Relaxed surfaces of Ba4SnPd2O8 (Immm)

Miller indices refer to the conventional cell with roughly a = 4.0 Å, b = 4.1 Å, c = 29.4 Å. A slab's termination, or an adsorbate's site, needn't be the most stable one. Unless it was free, the lattice is the bulk crystal's, which may come from another functional.

A (001) slab (4 Ba, 8 O, 2 Pd and 1 Sn atoms), relaxed in r2SCAN:
15
Lattice="3.993 0 0 0 4.1031 0 0 0 28.1528" pbc="T T F"
O 0 0 7.91
Ba 1.997 2.052 8.054
Pd 0 0 9.915
O 0 2.052 9.877
O 0 0 11.996
Ba 1.997 2.052 11.986
Sn 0 0 14.076
O 1.997 0 14.076
O 0 2.052 14.076
O 0 0 16.157
Ba 1.997 2.052 16.167
Pd 0 0 18.238
O 0 2.052 18.276
Ba 1.997 2.052 20.099
O 0 0 20.243

A (001) slab with CO added as an adsorbate (16 Ba, 1 C, 33 O, 8 Pd and 4 Sn atoms), relaxed in r2SCAN with the first 36 atoms held:
62
Lattice="0 8.2062 0 -7.9861 -4.1031 0 0 0 28.1528" pbc="T T F"
O -3.993 0 6.66
O 0 0 6.66
O -3.993 4.103 6.66
O 0 4.103 6.66
Ba -5.99 -2.052 6.804
Ba -5.99 2.052 6.804
Ba -1.997 2.052 6.804
Ba -1.997 6.155 6.804
O -3.993 -2.052 8.627
O -3.993 2.052 8.627
O 0 2.052 8.627
O 0 6.155 8.627
Pd -3.993 0 8.665
Pd 0 0 8.665
Pd -3.993 4.103 8.665
Pd 0 4.103 8.665
Ba -5.99 -2.052 10.736
O -3.993 0 10.746
O 0 0 10.746
Ba -5.99 2.052 10.736
Ba -1.997 2.052 10.736
O -3.993 4.103 10.746
O 0 4.103 10.746
Ba -1.997 6.155 10.736
O -3.993 -2.052 12.826
O -5.99 0 12.826
Sn -3.993 0 12.826
O -1.997 0 12.826
Sn 0 0 12.826
O -3.993 2.052 12.826
O 0 2.052 12.826
O -5.99 4.103 12.826
Sn -3.993 4.103 12.826
O -1.997 4.103 12.826
Sn 0 4.103 12.826
O 0 6.155 12.826
Ba -5.975 -2.044 14.909
O -3.971 0.049 14.907
Ba -6.009 2.044 14.922
Ba -1.993 2.058 14.905
O -7.966 4.067 14.917
O -3.986 4.057 14.9
O -0.002 4.132 14.91
Ba -1.995 6.147 14.938
O -7.752 -2.057 16.928
O -3.85 6.159 16.929
Pd -4.071 0.006 16.981
Pd -0.084 0.011 16.979
Pd -4.078 4.107 16.968
Pd -0.099 4.071 17.009
O -4.292 2.056 17.117
O -0.213 6.144 17.227
Ba -5.998 -2.009 18.913
O -4.191 -0.025 18.987
O -0.584 0.12 19.008
Ba -6.117 1.936 18.951
Ba -2.3 2.177 18.976
O -0.186 3.998 19.009
O -4.097 4.145 18.97
Ba -2.2 6.07 18.951
C -0.19 0.125 20.291
O -6.97 4.074 20.556

A (001) slab (16 Ba, 32 O, 8 Pd and 4 Sn atoms), relaxed in r2SCAN with the first 36 atoms held:
60
Lattice="0 8.2062 0 -7.9861 -4.1031 0 0 0 28.1528" pbc="T T F"
O -3.993 0 6.66
O 0 0 6.66
O -3.993 4.103 6.66
O 0 4.103 6.66
Ba -5.99 -2.052 6.804
Ba -5.99 2.052 6.804
Ba -1.997 2.052 6.804
Ba -1.997 6.155 6.804
O -3.993 -2.052 8.627
O -3.993 2.052 8.627
O 0 2.052 8.627
O 0 6.155 8.627
Pd -3.993 0 8.665
Pd 0 0 8.665
Pd -3.993 4.103 8.665
Pd 0 4.103 8.665
Ba -5.99 -2.052 10.736
O -3.993 0 10.746
O 0 0 10.746
Ba -5.99 2.052 10.736
Ba -1.997 2.052 10.736
O -3.993 4.103 10.746
O 0 4.103 10.746
Ba -1.997 6.155 10.736
O -3.993 -2.052 12.826
O -5.99 0 12.826
Sn -3.993 0 12.826
O -1.997 0 12.826
Sn 0 0 12.826
O -3.993 2.052 12.826
O 0 2.052 12.826
O -5.99 4.103 12.826
Sn -3.993 4.103 12.826
O -1.997 4.103 12.826
Sn 0 4.103 12.826
O 0 6.155 12.826
Ba -5.991 -2.051 14.892
O -7.976 0.015 14.909
O -4.002 0.013 14.91
Ba -5.993 2.052 14.943
Ba -2.019 2.052 14.901
O -7.978 4.089 14.909
O -4.001 4.091 14.909
Ba -1.977 6.155 14.904
O -0.244 2.052 16.924
O -3.743 6.156 16.94
Pd -7.98 -4.087 16.995
Pd -7.98 -0.014 16.995
Pd -4.009 -0.012 16.996
Pd -4.008 4.117 16.996
O -7.828 2.054 17.12
O -4.18 2.052 17.109
Ba -5.991 -2.052 18.836
Ba -5.995 2.053 18.931
Ba -2.037 2.053 18.858
Ba -1.963 6.156 18.864
O -7.978 -4.04 19.007
O -7.976 -0.064 19.007
O -4.004 -0.055 19.007
O -4.001 4.159 19.006

A (001) slab (16 Ba, 32 O, 8 Pd and 4 Sn atoms), relaxed in HSE06+D4 with the first 36 atoms held:
60
Lattice="0 8.2062 0 -7.9861 -4.1031 0 0 0 28.1528" pbc="T T F"
O -3.993 0 6.66
O 0 0 6.66
O -3.993 4.103 6.66
O 0 4.103 6.66
Ba -5.99 -2.052 6.804
Ba -5.99 2.052 6.804
Ba -1.997 2.052 6.804
Ba -1.997 6.155 6.804
O -3.993 -2.052 8.627
O -3.993 2.052 8.627
O 0 2.052 8.627
O 0 6.155 8.627
Pd -3.993 0 8.665
Pd 0 0 8.665
Pd -3.993 4.103 8.665
Pd 0 4.103 8.665
Ba -5.99 -2.052 10.736
O -3.993 0 10.746
O 0 0 10.746
Ba -5.99 2.052 10.736
Ba -1.997 2.052 10.736
O -3.993 4.103 10.746
O 0 4.103 10.746
Ba -1.997 6.155 10.736
O -3.993 -2.052 12.826
O -5.99 0 12.826
Sn -3.993 0 12.826
O -1.997 0 12.826
Sn 0 0 12.826
O -3.993 2.052 12.826
O 0 2.052 12.826
O -5.99 4.103 12.826
Sn -3.993 4.103 12.826
O -1.997 4.103 12.826
Sn 0 4.103 12.826
O 0 6.155 12.826
Ba -5.99 -2.052 14.87
O -3.993 0 14.882
O 0 0 14.882
Ba -5.99 2.052 14.87
Ba -1.997 2.052 14.87
O -3.993 4.103 14.882
O 0 4.103 14.882
Ba -1.997 6.155 14.87
Pd -3.993 0 16.94
Pd 0 0 16.94
Pd -3.993 4.103 16.94
Pd 0 4.103 16.94
O -3.993 -2.052 16.975
O -3.993 2.052 16.975
O 0 2.052 16.975
O 0 6.155 16.975
Ba -5.99 -2.052 18.783
Ba -5.99 2.052 18.783
Ba -1.997 2.052 18.783
Ba -1.997 6.155 18.783
O -3.993 0 18.924
O 0 0 18.924
O -3.993 4.103 18.924
O 0 4.103 18.924

A (001) slab with CO added as an adsorbate (16 Ba, 1 C, 33 O, 8 Pd and 4 Sn atoms), relaxed in HSE06+D4 with the first 36 atoms held:
62
Lattice="0 8.2062 0 -7.9861 -4.1031 0 0 0 28.1528" pbc="T T F"
O -3.993 0 6.66
O 0 0 6.66
O -3.993 4.103 6.66
O 0 4.103 6.66
Ba -5.99 -2.052 6.804
Ba -5.99 2.052 6.804
Ba -1.997 2.052 6.804
Ba -1.997 6.155 6.804
O -3.993 -2.052 8.627
O -3.993 2.052 8.627
O 0 2.052 8.627
O 0 6.155 8.627
Pd -3.993 0 8.665
Pd 0 0 8.665
Pd -3.993 4.103 8.665
Pd 0 4.103 8.665
Ba -5.99 -2.052 10.736
O -3.993 0 10.746
O 0 0 10.746
Ba -5.99 2.052 10.736
Ba -1.997 2.052 10.736
O -3.993 4.103 10.746
O 0 4.103 10.746
Ba -1.997 6.155 10.736
O -3.993 -2.052 12.826
O -5.99 0 12.826
Sn -3.993 0 12.826
O -1.997 0 12.826
Sn 0 0 12.826
O -3.993 2.052 12.826
O 0 2.052 12.826
O -5.99 4.103 12.826
Sn -3.993 4.103 12.826
O -1.997 4.103 12.826
Sn 0 4.103 12.826
O 0 6.155 12.826
Ba -5.978 -2.063 14.874
O -4.033 -0.04 14.88
Ba -1.997 2.043 14.878
Ba -5.975 2.061 14.897
O -4.01 4.141 14.874
O -0.048 4.144 14.901
Ba -1.98 6.164 14.874
O -0.007 8.177 14.882
Pd -7.872 -0.013 16.915
Pd -3.904 -0.01 16.925
O -4.037 2.045 16.902
O -0.186 2.063 16.88
Pd -7.867 4.132 16.948
Pd -3.905 4.098 16.914
O -3.769 6.147 17.028
O -7.764 2.052 17.122
Ba -1.98 2.004 18.833
Ba -1.875 6.273 18.842
Ba -5.666 -2.196 18.95
O -7.308 -0.126 18.875
O -3.748 0.012 18.904
Ba -5.765 2.141 18.864
O -3.882 4.06 18.891
O -7.754 4.19 18.918
C -7.725 -0.143 20.147
O -0.953 4.152 20.349
